Li2RuCl6 (R-3)

This crystal was modelled from Li2OsCl6 (R-3; itself a constructed crystal) by replacing Os by Ru.

How was it computed?
Structure relaxed by r2SCAN+D3(BJ) in our DFT code. Also run on that structure: PBEsol (VASP). Relaxed separately: rVV10 (our DFT code).

Computing times, on virtual CPUs of a shared AMD EPYC server
Method | k-points | One run
r2SCAN+D3(BJ) (our DFT code) | 6×6×6 | 64 s on 1 CPU
rVV10 (our DFT code) | 6×6×6 | 44 s on 1 CPU
PBEsol (VASP) | 6×6×6 | not given
One run is the wall time to compute the 9-atom cell from scratch, at fixed geometry with those k-points, plus any analysis of its bands, orbitals and charges, which differs between methods.

r2SCAN+D3(BJ) often misses the gap of magnetic compounds like this one. Bulk Li2RuCl6 was computed with parallel spins. At its relaxed geometry under rVV10, the lower of two antiparallel starts ends within 15 meV per magnetic atom, so the true order is left open. A review of the runs doubts the band gap from r2SCAN+D3(BJ) (our DFT code), as the run may have ended in a false, metastable or unconverged electronic or spin state.

Where are the atoms?
data_Li2RuCl6
_symmetry_space_group_name_H-M 'R-3'
_symmetry_Int_Tables_number 148
_cell_length_a 6.145
_cell_length_b 6.145
_cell_length_c 17.035
_cell_angle_alpha 90
_cell_angle_beta 90
_cell_angle_gamma 120
loop_
_atom_site_label
_atom_site_fract_x
_atom_site_fract_y
_atom_site_fract_z
Li1 0 0 0.3317
Cl1 0.0037 0.3133 0.0788
Ru1 0 0 0

What does the calculation predict?
Property | r2SCAN+D3(BJ) | rVV10 | PBEsol
Formation energy (eV/atom) | −1.378 | −1.317 | n/a
Spin moment per atom (μB) | 0.22 | 0.22 | 0.22
Volume per atom (Å³) | 20.63 | 20.70 | n/a
Bulk modulus (GPa) | n/a | 22 | n/a

It has no band gap in r2SCAN+D3(BJ), and the states at the Fermi level are mainly Ru d and Cl p. The hybrid HSE06+D3(BJ) in our DFT code has no result, as its electronic state failed the program's own checks. The hybrid HSE06+D3(BJ) in the program VASP has no result, as it failed a test of convergence.

What is known of its stability?
At 0 K, r2SCAN+D3(BJ) finds it unstable, with imaginary vibration at the zone centre (down to 550i cm⁻¹), though rVV10 finds no imaginary vibration at the zone centre.